Relaxed point defects in TiHfBa2O6 (Fm-3m)

Each is one defect in a periodic cell, named by the atoms that it adds and removes. Nearby atoms may have rearranged, and its site needn't be the most stable one. Unless it was free, the lattice is the bulk crystal's, which may come from another functional.

O in place of one Ti atom (Ba12Hf6O37Ti5, charge -2), loosely relaxed in r2SCAN:
60
Lattice="8.1642 4.0821 -4.0821 4.0821 -8.1642 -4.0821 -4.0821 -4.0821 -8.1642" pbc="T T T"
Ba 6.247 -6.202 -14.372
Ti 4.088 -8.199 -12.282
O 4.106 -6.185 -12.253
Hf 4.098 -4.163 -12.273
O 6.178 -4.069 -12.252
O 6.058 -8.154 -12.175
O 2.108 -8.106 -12.245
O 8.155 -6.062 -12.202
O 4.128 -2.11 -12.247
Ba 1.901 -10.346 -10.339
O 4.057 -8.173 -10.26
O 0.087 -4.06 -10.252
Ba 2.125 -1.97 -10.267
Ba 6.044 -1.913 -10.293
Ba 2.051 -6.118 -10.202
Ba 6.104 -6.12 -10.198
O 4.1 -4.089 -10.175
O 8.135 -4.079 -10.247
O 0 -8.099 -10.133
O 4.057 -0.016 -10.053
Hf 4.044 -8.195 -8.251
O 1.985 -8.186 -8.163
Ti 0.005 -8.149 -8.163
O 8.143 -6.155 -8.157
O 4.073 -6.1 -8.156
O -1.858 -4.084 -8.182
Hf 0.059 -4.088 -8.159
O 2.172 -4.07 -8.167
O 6.06 -4.088 -8.157
Hf 8.072 -4.087 -8.184
O 10.135 -4.044 -8.155
O 0.062 -1.97 -8.165
O 8.161 -1.998 -8.164
O 0.081 -6.176 -8.146
Ti 4.073 -4.069 -8.147
O 4.092 -2.098 -8.118
Hf 4.067 -0.008 -8.146
O 6.179 -0.007 -8.119
O 4.08 -8.165 -6.165
O 4.093 -4.028 -6.172
O 8.181 -0.028 -6.176
Ba 6.068 1.977 -6.186
O 0.069 -4.085 -6.057
O 8.162 -4.081 -6.077
Ba 2.049 -2.038 -6.105
Ba 6.124 -2.043 -6.129
Ba 2.107 -6.151 -6.044
Ba 6.028 -6.219 -6.002
O 4.069 0.015 -6.012
O 7.546 3.478 -4.708
O 4.067 -5.949 -4.086
Ti 0.02 -4.082 -4.082
O 1.984 -4.008 -4.059
Hf 4.08 -4.036 -4.066
O -0.026 -2.095 -4.099
O 4.075 -1.917 -4.059
O 2.056 0.001 -4.052
Ti 4.085 0.016 -4.054
O 6.098 -0.007 -4.1
Ba 2.009 -1.97 -1.969

O in place of one Ti atom (Ba12Hf6O37Ti5, charge -4), loosely relaxed in r2SCAN:
60
Lattice="8.1642 4.0821 -4.0821 4.0821 -8.1642 -4.0821 -4.0821 -4.0821 -8.1642" pbc="T T T"
Ba 6.268 -6.037 -14.276
Ti 4.094 -8.187 -12.298
O 6.109 -8.168 -12.261
O 4.139 -6.236 -12.276
Hf 4.12 -4.125 -12.264
O 6.2 -4.107 -12.283
O 4.069 -2.211 -12.256
O 2.088 -8.126 -12.173
O 8.214 -6.064 -12.196
Ti 8.194 -4.058 -12.187
Ba 1.949 -10.318 -10.338
O 4.118 -8.165 -10.32
O 0.102 -4.08 -10.266
O 8.019 -4.06 -10.306
Ba 6.036 -1.923 -10.345
Ba 2.08 -6.153 -10.213
Ba 6.143 -6.14 -10.21
O 4.13 -4.143 -10.169
Ba 2.192 -2.107 -10.232
O 0.004 -8.095 -10.143
O 4.222 0.01 -10.047
O 10.103 -4.136 -8.849
O 2.003 -8.171 -8.191
Hf 4.077 -8.202 -8.225
O 0.099 -6.174 -8.165
O 8.19 -6.165 -8.173
O 4.117 -6.078 -8.202
O -1.832 -4.081 -8.176
Hf 0.088 -4.089 -8.171
O 2.201 -4.083 -8.17
Ti 4.147 -4.097 -8.155
O 6.08 -4.086 -8.19
Hf 8.147 -4.097 -8.159
O 0.098 -2.005 -8.16
O 8.213 -2.011 -8.178
Hf 4.104 0.002 -8.157
O 4.123 -2.101 -8.137
O 6.24 -0.041 -8.124
O 10.058 -4.053 -7.405
O 4.181 -8.196 -6.322
O 4.138 -4.037 -6.178
O 8.221 -0.058 -6.199
Ba 2.195 -6.096 -6.1
O 0.101 -4.119 -6.08
Ba 2.067 -2.027 -6.126
Ba 6.147 -2.048 -6.129
Ba 6.26 1.96 -6.148
Ba 6.016 -6.262 -5.99
O 7.942 -4.12 -6.032
O 4.144 0.009 -6.038
O -0.008 -2.119 -4.174
O 2.133 0.003 -4.159
O 4.04 -5.954 -4.091
Ti 0.036 -4.117 -4.112
O 2.003 -3.99 -4.084
O 4.086 -1.931 -4.093
O 6.112 -0.089 -4.097
Ti 4.101 0.004 -4.085
Hf 4.095 -4.034 -4.038
Ba 1.943 -1.92 -1.922

O in place of one Ti atom (Ba12Hf6O37Ti5, charge -1, atomic moments summing to 0.9 μB), loosely relaxed in r2SCAN:
60
Lattice="8.1642 4.0821 -4.0821 4.0821 -8.1642 -4.0821 -4.0821 -4.0821 -8.1642" pbc="T T T"
Ba 6.227 -6.159 -14.342
Ti 4.106 -8.191 -12.331
O 2.11 -8.129 -12.278
Hf 4.105 -4.166 -12.265
O 6.199 -4.144 -12.251
O 4.066 -2.241 -12.275
O 6.062 -8.177 -12.167
O 4.109 -6.253 -12.248
O 8.188 -6.074 -12.195
Ba 1.913 -10.327 -10.33
O 0.084 -4.049 -10.257
Ba 2.147 -2.014 -10.277
Ba 6.007 -1.923 -10.343
O 4.052 -8.193 -10.229
Ba 2.028 -6.128 -10.216
Ba 6.125 -6.146 -10.211
O 8.154 -4.076 -10.243
O 0.014 -8.123 -10.137
O 4.11 -4.164 -10.138
O 4.023 0 -10.053
O 11.767 -4.092 -8.635
O 10.376 -4.089 -8.379
Hf 4.036 -8.188 -8.297
Ti 0.013 -8.17 -8.162
O 8.213 -6.132 -8.163
O -1.895 -4.076 -8.224
Hf 0.014 -4.068 -8.183
O 2.157 -4.072 -8.169
Ti 4.042 -4.067 -8.163
O 6.093 -4.101 -8.151
Hf 8.022 -4.076 -8.219
O 0.049 -1.973 -8.174
O 8.218 -2.029 -8.185
O 1.994 -8.18 -8.141
O 0.053 -6.175 -8.15
O 4.068 -6.121 -8.099
O 4.105 -2.116 -8.144
Hf 4.077 -0.005 -8.144
O 6.188 -0.034 -8.128
O 4.088 -4.023 -6.179
O 8.18 -0.097 -6.186
Ba 2.018 -6.046 -6.131
O 0.033 -4.057 -6.058
O 8.251 -4.092 -6.124
Ba 2.04 -2.027 -6.107
Ba 6.117 -2.039 -6.127
Ba 6.111 1.942 -6.136
Ba 6.058 -6.184 -6.032
O 4.049 -0.001 -5.995
O 3.857 -8.173 -5.936
O 4.038 -5.948 -4.107
Ti 0.016 -4.087 -4.074
O 1.975 -4.011 -4.073
Hf 4.077 -4.023 -4.077
O 4.042 -1.934 -4.05
O 6.075 -0.079 -4.088
O -0.027 -2.076 -4.013
O 2.02 0.017 -3.98
Ti 4.102 -0.001 -4.045
Ba 1.997 -2.004 -1.948

O in place of one Ti atom (Ba12Hf6O37Ti5, charge -3, atomic moments summing to 0.9 μB), loosely relaxed in r2SCAN:
60
Lattice="8.1642 4.0821 -4.0821 4.0821 -8.1642 -4.0821 -4.0821 -4.0821 -8.1642" pbc="T T T"
Ba 6.223 -6.226 -14.392
Ti 4.086 -8.183 -12.302
Hf 4.092 -4.157 -12.27
O 6.203 -4.134 -12.259
O 4.107 -2.234 -12.254
O 6.065 -8.155 -12.185
O 2.084 -8.113 -12.218
O 4.106 -6.24 -12.213
O 8.185 -6.063 -12.184
Ti 8.155 -4.089 -12.234
Ba 1.905 -10.344 -10.341
O 4.039 -8.204 -10.282
Ba 2.152 -1.937 -10.333
Ba 6.009 -1.923 -10.324
Ba 2.029 -6.106 -10.209
Ba 6.122 -6.121 -10.202
O 0.057 -4.072 -10.249
O 8.088 -4.076 -10.244
O 0.039 -8.115 -10.104
O 4.099 -4.136 -10.148
O 4.079 0.001 -10.037
Hf 4.045 -8.202 -8.317
O 4.059 -6.117 -8.173
Hf 0.057 -4.08 -8.164
O 2.154 -4.098 -8.15
Ti 4.068 -4.08 -8.166
Hf 8.07 -4.063 -8.193
O 0.066 -1.983 -8.168
O 8.07 -1.97 -8.188
Ti 8.155 -0.006 -8.155
O 2.03 -8.188 -8.058
O 0.076 -6.189 -8.132
O 8.092 -6.176 -8.146
O -1.855 -4.092 -8.143
O 5.989 -4.106 -8.111
O 4.081 -2.094 -8.123
Hf 4.078 0.004 -8.125
O 6.176 0.027 -8.107
O 9.964 -4.055 -8.031
O 4.464 -8.062 -6.248
O 8.169 -0.087 -6.173
O 4.052 -4.033 -6.149
Ba 2.053 -2.053 -6.123
Ba 6.099 -2.043 -6.118
Ba 6.094 2.009 -6.059
Ba 2.088 -6.178 -6.013
Ba 6.125 -6.109 -6.018
O 0.076 -4.066 -6.042
O 8.071 -4.069 -6.041
O 4.089 0.001 -6.004
O 3.676 -8.406 -5.167
O 4.064 -5.95 -4.077
Hf 4.071 -4.041 -4.067
O 6.08 -0.057 -4.084
O 2.067 -0.013 -4.124
O 1.971 -4.031 -4.029
O -0.021 -2.082 -4.04
O 4.047 -1.932 -4.043
Ti 4.05 0.009 -4.049
Ba 2.017 -2.018 -1.943

O in place of one Ti atom (Ba12Hf6O37Ti5, charge +1, atomic moments summing to 0.9 μB), loosely relaxed in r2SCAN:
60
Lattice="8.1642 4.0821 -4.0821 4.0821 -8.1642 -4.0821 -4.0821 -4.0821 -8.1642" pbc="T T T"
Ba 6.154 -6.19 -14.328
Ti 4.102 -8.197 -12.308
O 6.192 -4.148 -12.266
Ti 8.141 -4.103 -12.25
O 4.087 -2.175 -12.312
O 2.058 -8.243 -12.241
O 6.065 -8.174 -12.189
O 4.065 -6.249 -12.231
O 8.19 -6.097 -12.199
Hf 4.091 -4.162 -12.226
O 0.053 -4.072 -10.254
O 8.092 -4.08 -10.273
Ba 6.065 -1.967 -10.282
Ba 2.133 -1.949 -10.299
Ba 2.013 -10.278 -10.222
O 0.022 -8.259 -10.181
O 4.059 -8.201 -10.224
Ba 2.034 -6.135 -10.2
Ba 6.129 -6.129 -10.21
O 4.091 -4.114 -10.148
O 4.086 0.071 -10.072
Hf 4.073 -8.158 -8.29
O 0.022 -6.187 -8.189
O 8.143 -6.173 -8.155
O 4.078 -6.091 -8.155
O -1.925 -4.066 -8.178
Hf 0.078 -4.058 -8.188
O 2.114 -4.083 -8.165
Ti 4.092 -4.088 -8.16
O 6.044 -4.091 -8.156
Hf 8.109 -4.048 -8.2
O 10.072 -4.032 -8.212
O 0.054 -1.993 -8.173
O 8.092 -1.976 -8.17
O 2.023 -8.178 -8.094
O 4.091 -2.098 -8.136
Hf 4.091 -0.022 -8.08
O 6.191 0.018 -8.099
Ti 8.141 0.001 -8.143
Ba 6.186 -6.095 -6.15
O 4.077 -4.09 -6.156
O 8.19 -0.053 -6.152
Ba 1.964 -6.102 -6.146
O 0.022 -4.059 -6.061
O 8.143 -4.092 -6.074
Ba 2.034 -2.049 -6.11
Ba 6.13 -2.039 -6.117
Ba 6.16 2.08 -6.054
O 4.065 -0.016 -5.997
O 4.091 -7.965 -5.908
O 4.114 -7.714 -4.532
O 4.092 -6.338 -4.284
O 2.023 -4.154 -4.069
Hf 4.074 -3.956 -4.09
O 6.064 -0.058 -4.073
O 0.021 -2.066 -3.99
O 4.059 -2.023 -4.046
O 2.057 -0.006 -4.004
Ti 4.101 0.061 -4.049
Ba 2.008 -2.025 -1.966

Ba in place of one O atom (Ba13Hf6O35Ti6, charge +4), loosely relaxed in r2SCAN:
60
Lattice="8.1642 4.0821 -4.0821 4.0821 -8.1642 -4.0821 -4.0821 -4.0821 -8.1642" pbc="T T T"
Ba 6.057 -6.046 -14.224
O 6.086 -8.186 -12.274
O 4.136 -6.14 -12.251
O 8.084 -6.028 -12.262
O 6.144 -3.752 -12.282
O 2.124 -8.161 -12.247
Ti 4.094 -8.125 -12.243
Hf 4.069 -4.035 -12.218
O 3.881 -1.944 -12.239
O 4.162 -0.018 -10.356
O -0.009 -8.184 -10.193
O 4.1 -8.147 -10.235
Ba 2.064 -6.164 -10.239
Ba 6.116 -6.158 -10.22
O 8.119 -4.09 -10.228
Ba 2.087 -2.021 -10.2
Ba 2.055 -10.114 -10.13
O -0.1 -4.109 -10.138
O 4.134 -4.098 -10.143
Ba 6.089 -2.287 -9.747
Hf 4.088 -8.177 -8.165
Ti -0.016 -8.127 -8.16
O 0.127 -6.099 -8.185
Ba -2.1 -4.94 -8.215
Hf 0.433 -3.957 -8.168
Ti 11.81 -3.933 -8.164
Ti 8.067 -0.067 -8.194
Hf 4.061 0.014 -8.167
O 6.151 0.036 -8.184
O 1.996 -8.177 -8.135
O 8.212 -6.185 -8.121
O 4.073 -6.094 -8.126
Ti 4.164 -4.191 -8.092
O 6.082 -4.183 -8.071
Hf 8.09 -4.154 -8.11
O 2.277 -3.984 -8.146
O 10.087 -3.875 -8.147
O -0.038 -2.025 -8.146
O 4.126 -2.049 -8.105
O 8.085 -2.004 -8.129
Ba 1.966 -6.116 -6.158
Ba 6.176 -6.112 -6.16
O -0.17 -4.144 -6.208
O 4.137 -4.141 -6.174
O 8.15 0.01 -6.207
Ba 6.091 2.008 -6.171
O 8.175 -4.1 -6.055
Ba 2.116 -1.97 -6.125
Ba 6.124 -2.01 -6.05
O 4.087 0.037 -6.067
O 4.149 -8.202 -5.976
O 2.014 -4.21 -4.219
O -0.002 -2.107 -4.155
O 4.232 -6.247 -4.099
Hf 4.157 -4.135 -4.128
O 4.109 -2.036 -4.134
O 2.098 -0.009 -4.073
Ti 4.105 0.002 -4.097
O 6.055 -0.022 -4.022
Ba 2.048 -2.331 -2.567

Hf in place of one O atom (Ba12Hf7O35Ti6, charge +4), loosely relaxed in r2SCAN:
60
Lattice="8.1642 4.0821 -4.0821 4.0821 -8.1642 -4.0821 -4.0821 -4.0821 -8.1642" pbc="T T T"
Ti 7.98 -7.954 -16.085
Ba 6.059 -6 -14.246
O 2.143 -8.176 -12.282
Ti 4.098 -8.153 -12.297
O 6.075 -3.797 -12.292
O 6.064 -8.145 -12.186
O 4.09 -6.154 -12.247
O 8.087 -5.965 -12.202
Hf 4.013 -4.155 -12.182
Ti 8.163 -4.098 -12.237
O 4.05 -2.007 -11.865
O 8.112 -3.995 -10.257
Ba 2.06 -10.177 -10.163
O 0.033 -8.158 -10.192
O 4.041 -8.118 -10.232
Ba 1.996 -6.132 -10.206
Ba 6.124 -6.101 -10.194
O -0.121 -4.091 -10.22
O 3.993 0.185 -10.16
O 4.09 -4.176 -10.099
Ba 2.027 -2.037 -10.144
Ba 6.128 -2.086 -9.837
Hf -2.409 -5.706 -8.581
Hf 4.102 -8.158 -8.291
O 8.182 -6.147 -8.16
O -0.352 -6.008 -8.232
O 2.084 -4.124 -8.155
O 10.228 -4.066 -8.233
Ti 8.099 -0.019 -8.177
O 6.155 0.053 -8.156
O 1.973 -8.085 -8.095
Ti 4.131 -4.16 -8.139
O 6.082 -4.106 -8.115
Hf 8.162 -4.086 -8.148
Hf 0.137 -3.995 -8.129
O -0.029 -1.985 -8.137
O 4.067 -2.037 -8.145
O 8.14 -1.978 -8.101
Hf 4.046 0.028 -8.098
O 4.089 -6.115 -8.049
Ba 6.169 -6.165 -6.164
O 4.115 -4.097 -6.202
Ba 2.091 -2.029 -6.225
O 8.17 0.099 -6.153
Ba 1.992 -6.09 -6.126
O -0.034 -4.094 -6.073
O 8.218 -4.079 -6.065
Ba 6.13 -2.017 -6.115
O 4.128 0.09 -6.06
Ba 6.176 2.071 -6.118
O 4.187 -6.181 -4.153
O 2.049 -4.208 -4.227
Hf 4.216 -4.122 -4.176
O 4.228 -2.003 -4.227
O 2.091 0.019 -4.179
O -0.022 -2.06 -4.14
Ti 4.126 0.087 -4.12
O 6.067 0.063 -4.028
Ba 2.226 -2.24 -2.878
O 0.566 -0.406 -1.616

Hf in place of one O atom (Ba12Hf7O35Ti6, charge +6), loosely relaxed in r2SCAN:
60
Lattice="8.1642 4.0821 -4.0821 4.0821 -8.1642 -4.0821 -4.0821 -4.0821 -8.1642" pbc="T T T"
Ba 6.031 -5.982 -14.261
O 6.116 -8.158 -12.373
Ti 4.107 -8.155 -12.346
O 2.104 -8.137 -12.272
O 4.107 -6.202 -12.264
O 8.092 -6.016 -12.327
Ti 8.211 -4.148 -12.259
O 3.77 -2.141 -12.296
Hf 3.948 -4.199 -12.219
O 5.985 -3.7 -12.229
Hf 5.641 -1.66 -12.142
O 4.774 -0.28 -10.743
O 4.095 -8.144 -10.281
O 8.122 -4.061 -10.279
O -0.016 -4.044 -10.268
Ba 2.082 -10.149 -10.176
Ba 2.011 -6.145 -10.219
Ba 6.123 -6.106 -10.227
Ba 2.092 -2.053 -10.192
O -0.01 -8.09 -10.138
O 4.067 -4.138 -10.119
Ba 6.273 -2.176 -9.598
Hf 4.116 -8.137 -8.368
O 8.211 -6.171 -8.18
O -0.496 -5.871 -8.18
O 2.101 -4.101 -8.162
O 10.201 -4.013 -8.209
Hf 0.202 -3.941 -8.173
O 4.086 -2.054 -8.17
O -0.083 -1.975 -8.175
O 6.15 0.06 -8.16
O 1.948 -8.076 -8.115
O 4.043 -6.109 -8.056
Ti 4.11 -4.175 -8.146
O 6.077 -4.174 -8.092
Hf 8.165 -4.149 -8.132
O 8.192 -2.004 -8.086
Ti 8.149 0.037 -8.126
Hf 4.081 -0.019 -8.037
Ba 6.171 -6.073 -6.164
O 4.075 -4.093 -6.186
Ba 2.089 -2.011 -6.175
O 8.155 -0.009 -6.191
Ba 6.109 2.007 -6.15
Ba 1.92 -6.02 -6.142
O 8.196 -4.102 -6.088
O -0.079 -4.046 -6.127
Ba 6.102 -2.041 -6.086
O 4.063 0.068 -6.115
O 1.976 -4.094 -4.189
Hf 4.158 -4.022 -4.159
O 4.088 -1.981 -4.18
O 6.004 -0.081 -4.079
O 2.051 0.04 -4.105
Ti 3.809 -7.842 -4.033
O 4.058 -6.091 -4.043
O -0.038 -2.012 -4.035
Ti 4.099 0.06 -4.036
Ba 2.182 -2.161 -2.563
O 0.998 -0.204 -1.2

Hf in place of one O atom (Ba12Hf7O35Ti6, charge +5, atomic moments summing to 0.7 μB), loosely relaxed in r2SCAN:
60
Lattice="8.1642 4.0821 -4.0821 4.0821 -8.1642 -4.0821 -4.0821 -4.0821 -8.1642" pbc="T T T"
Ba 6.047 -6.025 -14.294
Ti 4.08 -8.161 -12.363
O 6.083 -8.133 -12.375
O 2.068 -8.146 -12.289
O 4.083 -6.136 -12.283
O 8.08 -6.023 -12.349
Hf 3.98 -4.144 -12.284
O 6.049 -3.757 -12.203
Hf 5.813 -1.687 -11.864
O 4.552 -0.435 -10.545
O 4.062 -8.14 -10.322
Ba 1.979 -6.111 -10.262
O 0.052 -4.072 -10.338
O 8.129 -4.084 -10.256
Ba 2.024 -10.221 -10.237
O -0.068 -8.105 -10.18
Ba 6.096 -6.07 -10.242
O 4.068 -3.999 -10.191
Ba 2.098 -2.051 -10.218
Ba 6.212 -2.229 -9.373
O -2.133 -4.054 -8.631
Hf 4.045 -8.135 -8.407
Ti 0.007 -8.191 -8.197
O 1.921 -8.08 -8.171
O 8.179 -6.181 -8.182
O 3.99 -6.088 -8.153
O -0.308 -6.045 -8.171
O 2.047 -4.101 -8.196
O 10.234 -4.091 -8.177
Hf 0.055 -3.964 -8.243
O -0.019 -1.953 -8.208
Ti 3.998 -4.168 -8.12
O 6.065 -4.213 -8.052
Hf 8.185 -4.176 -8.143
O 4.023 -2.069 -8.09
O 8.241 -2.008 -8.077
Hf 4.043 -0.007 -8.087
O 6.132 0.037 -8.12
Ti 8.147 0.035 -8.141
Ba 6.117 -6.07 -6.191
Ba 1.868 -6.037 -6.168
O -0.178 -4.099 -6.169
O 4.018 -4.114 -6.2
Ba 2.028 -2.028 -6.182
O 8.176 -0.011 -6.229
Ba 6.059 2.021 -6.206
O 8.171 -4.091 -6.092
O 4.009 0.068 -6.127
Ba 6.081 -2.042 -6.033
O 8.153 2.136 -4.509
O 1.95 -4.046 -4.2
O 4.072 -1.973 -4.181
O 6.045 0.037 -4.157
Ti 3.879 -7.953 -4.102
O 4.032 -6.135 -4.107
Hf 4.091 -4.043 -4.138
O -0.072 -2.016 -4.085
O 1.995 0.054 -4.081
Ti 4.076 0.051 -4.083
Ba 2.083 -2.075 -2.489

Hf in place of one Ba atom (Ba11Hf7O36Ti6, charge +2), loosely relaxed in r2SCAN:
60
Lattice="8.1642 4.0821 -4.0821 4.0821 -8.1642 -4.0821 -4.0821 -4.0821 -8.1642" pbc="T T T"
Ba 6.108 -6.123 -14.269
O 8.464 -6.132 -12.71
O 2.106 -8.079 -12.286
O 6.101 -8.099 -12.285
O 6.18 -4.134 -12.273
O 4.102 -1.962 -12.33
Ti 4.029 -8.199 -12.237
O 4.074 -6.138 -12.242
Hf 4.074 -4.129 -12.24
O 0.288 -10.227 -11.779
O 4.106 -8.167 -10.272
O 8.18 -4.197 -10.292
O -0.041 -7.942 -10.151
Ba 2.057 -6.109 -10.213
Ba 6.097 -6.123 -10.197
O -0.04 -4.094 -10.227
O 4.061 -4.045 -10.165
Ba 6.14 -2.21 -10.22
Ba 2.032 -2.052 -10.208
O 4.255 -0.122 -10.228
O 6.118 0.111 -8.368
O 0.026 -1.939 -8.264
O 8.128 -1.946 -8.3
Hf 4.063 -8.194 -8.244
Ti 0.067 -8.142 -8.248
O 4.082 -6.057 -8.198
O 6.076 -4.085 -8.162
Hf 8.155 -4.097 -8.17
Hf 0.006 -4.049 -8.17
O 2.006 -8.079 -8.145
O -0.013 -6.123 -8.065
O 8.185 -6.145 -8.129
O 2.052 -4.068 -8.081
Ti 4.083 -4.13 -8.119
O 10.303 -4.001 -8.147
O 4.078 -2.099 -8.093
Hf 4.008 -0.084 -8.085
Ti 8.182 0.009 -8.133
O -2.104 -3.961 -7.989
Ba 2.026 -6.128 -6.154
O 8.103 -0.027 -6.228
Ba 6.092 2.021 -6.182
Ba 6.146 -6.116 -6.123
O 4.096 -4.184 -6.125
O 8.171 -4.017 -6.12
O -0.351 -3.714 -6.115
Hf -2.396 -2.894 -6.137
Ba 2.007 -2.052 -6.094
Ba 6.127 -2.058 -6.116
O 4.098 0.086 -6.094
O 4.101 -8.038 -6.04
O 1.972 -4.113 -4.151
Ti 8.105 3.997 -4.19
O 4.079 -1.975 -4.127
O 2.091 0.028 -4.089
Ti 4.076 -0.001 -4.063
O 6.071 0.023 -4.077
Hf 4.144 -4.092 -4.026
O 0.026 -2.048 -3.983
Ba 2.052 -2.032 -2.059

Ti in place of one O atom (Ba12Hf6O35Ti7, charge +2, atomic moments summing to 1.7 μB), loosely relaxed in r2SCAN:
60
Lattice="8.1642 4.0821 -4.0821 4.0821 -8.1642 -4.0821 -4.0821 -4.0821 -8.1642" pbc="T T T"
Ti 8.027 -7.979 -16.126
Ba 6.072 -6.053 -14.262
O 2.136 -8.168 -12.264
Ti 4.103 -8.142 -12.262
O 6.132 -3.968 -12.298
O 6.066 -8.151 -12.186
O 4.09 -6.157 -12.237
O 8.115 -5.993 -12.197
Hf 4.072 -4.102 -12.222
Ti 8.105 -4.095 -12.233
O 4.032 -2.012 -11.97
O -0.039 -4.061 -10.252
O 8.107 -3.994 -10.261
O 0.052 -8.158 -10.175
O 4.063 -8.134 -10.201
Ba 2.04 -6.128 -10.198
Ba 6.12 -6.125 -10.175
Ba 2.038 -2.036 -10.164
O 4.003 0.162 -10.152
Ba 2.066 -10.16 -10.149
O 4.101 -4.156 -10.113
Ba 6.129 -2.083 -9.931
Ti -2.476 -5.458 -8.607
Hf 4.107 -8.168 -8.195
O 8.17 -6.151 -8.174
O -0.415 -6.001 -8.243
O 2.085 -4.143 -8.154
O 10.19 -4.078 -8.232
O 6.156 0.031 -8.159
Ti 8.123 -0.018 -8.188
O 1.995 -8.072 -8.074
O 4.107 -6.113 -8.06
Ti 4.134 -4.12 -8.15
O 6.071 -4.099 -8.12
Hf 8.165 -4.085 -8.146
Hf 0.105 -4.014 -8.144
O 4.063 -2.066 -8.148
O -0.018 -1.98 -8.131
O 8.136 -1.985 -8.12
Hf 4.063 0.028 -8.102
O 4.106 -4.084 -6.19
Ba 2.075 -2.028 -6.18
O 8.17 0.055 -6.169
Ba 6.162 -6.157 -6.147
Ba 2.019 -6.102 -6.121
O -0.02 -4.101 -6.078
O 8.204 -4.08 -6.058
Ba 6.141 -2.012 -6.105
O 4.128 0.062 -6.063
Ba 6.179 2.077 -6.108
O 2.026 -4.184 -4.199
Hf 4.195 -4.102 -4.16
O 4.205 -1.992 -4.191
O 2.112 -0.012 -4.153
O 4.151 -6.131 -4.119
O -0.01 -2.092 -4.139
O 6.092 0.049 -4.057
Ti 4.13 0.062 -4.101
Ba 2.221 -2.274 -2.71
O 0.412 -0.29 -1.787

Ti in place of one O atom (Ba12Hf6O35Ti7, charge +4), loosely relaxed in r2SCAN:
60
Lattice="8.1642 4.0821 -4.0821 4.0821 -8.1642 -4.0821 -4.0821 -4.0821 -8.1642" pbc="T T T"
Ti 8 -7.988 -16.088
Ba 6.07 -6.021 -14.252
O 2.135 -8.167 -12.283
Ti 4.089 -8.16 -12.324
O 4.09 -6.168 -12.258
O 6.068 -3.832 -12.281
O 6.059 -8.166 -12.202
O 8.088 -5.97 -12.204
Hf 4.032 -4.163 -12.188
Ti 8.151 -4.124 -12.248
O 4.025 -2.03 -11.894
O -0.033 -4.04 -10.27
O 8.117 -3.971 -10.271
Ba 2.055 -10.174 -10.159
O 0.038 -8.153 -10.172
O 4.043 -8.133 -10.246
Ba 2.014 -6.134 -10.226
Ba 6.128 -6.112 -10.202
Ba 2.032 -2.043 -10.156
O 4.039 0.162 -10.155
O 4.079 -4.187 -10.102
Ba 6.146 -2.049 -9.876
Ti -2.481 -5.736 -8.508
Hf 4.109 -8.15 -8.322
O -0.533 -5.921 -8.279
O 8.184 -6.138 -8.192
O 2.07 -4.142 -8.157
Ti 4.141 -4.146 -8.15
Hf 8.17 -4.076 -8.172
O 10.242 -4.063 -8.236
Hf 0.14 -3.999 -8.154
O -0.069 -1.995 -8.155
O 1.962 -8.07 -8.099
O 4.089 -6.115 -8.052
O 6.082 -4.103 -8.132
O 4.065 -2.06 -8.147
O 8.15 -1.975 -8.114
Hf 4.046 0.004 -8.098
Ti 8.121 0 -8.147
O 6.158 0.059 -8.146
Ba 6.167 -6.152 -6.179
O 4.108 -4.11 -6.199
Ba 2.091 -2.04 -6.188
O 8.174 0.073 -6.171
Ba 1.996 -6.067 -6.121
O -0.044 -4.076 -6.101
O 8.211 -4.084 -6.081
Ba 6.122 -2.021 -6.119
O 4.117 0.083 -6.068
Ba 6.173 2.06 -6.115
O 2.039 -4.173 -4.191
Hf 4.198 -4.115 -4.175
O 4.208 -2.01 -4.219
O 2.076 0.026 -4.157
O 4.194 -6.191 -4.132
O -0.017 -2.046 -4.098
Ti 4.143 0.089 -4.112
O 6.073 0.051 -4.07
Ba 2.268 -2.179 -2.722
O 0.685 -0.393 -1.476

Ti in place of one O atom (Ba12Hf6O35Ti7, charge +6), loosely relaxed in r2SCAN:
60
Lattice="8.1642 4.0821 -4.0821 4.0821 -8.1642 -4.0821 -4.0821 -4.0821 -8.1642" pbc="T T T"
Ti 8.036 -8.051 -16.077
Ba 6.045 -6.029 -14.294
Ti 4.069 -8.137 -12.381
O 2.078 -8.168 -12.32
O 6.035 -8.125 -12.272
O 4.055 -6.139 -12.298
O 8.112 -6.029 -12.255
Hf 3.927 -4.163 -12.254
O 6.079 -3.87 -12.298
O 4.194 -1.947 -12.322
O 4.027 -8.132 -10.352
Ba 1.959 -6.103 -10.272
O -0.047 -4.082 -10.297
O 8.103 -4.026 -10.306
Ba 2.048 -10.202 -10.229
O -0.018 -8.162 -10.178
Ba 6.084 -6.055 -10.229
O 4.065 -4.051 -10.188
Ba 2.021 -2.045 -10.197
O 4.037 0.053 -10.222
Ba 6.053 -2.042 -9.688
Hf 4.057 -8.116 -8.467
O -2.16 -4.215 -8.289
O 10.306 -4.108 -8.293
Ti 0.113 -8.273 -8.185
Ti -2.076 -6.112 -8.22
O -0.234 -6.101 -8.218
O 8.155 -6.146 -8.189
O 2.046 -4.098 -8.202
O 6.075 -4.089 -8.15
Hf 8.156 -4.082 -8.204
Hf 0.054 -3.946 -8.199
O -0.04 -1.964 -8.224
O 8.148 -1.976 -8.156
O 6.116 0.042 -8.156
Ti 8.119 0 -8.16
O 1.979 -8.114 -8.125
O 4.024 -6.09 -8.126
Ti 4.026 -4.147 -8.145
O 4.027 -2.051 -8.136
Hf 3.991 0.018 -8.061
Ba 6.138 -6.077 -6.2
O 4.047 -4.109 -6.219
Ba 2.046 -2.044 -6.205
O 8.149 0.052 -6.203
Ba 6.101 2.001 -6.16
Ba 1.934 -6.042 -6.139
O -0.086 -4.06 -6.131
O 8.196 -4.069 -6.129
Ba 6.06 -2.041 -6.103
O 4.024 0.073 -6.062
O 4.099 -6.245 -4.206
O 1.973 -4.093 -4.165
Hf 4.125 -4.101 -4.155
O 4.069 -2.02 -4.177
O -0.052 -1.989 -4.074
O 1.995 0.056 -4.084
Ti 4.067 0.107 -4.098
O 6.024 0.056 -4.105
Ba 2.096 -2.068 -2.645
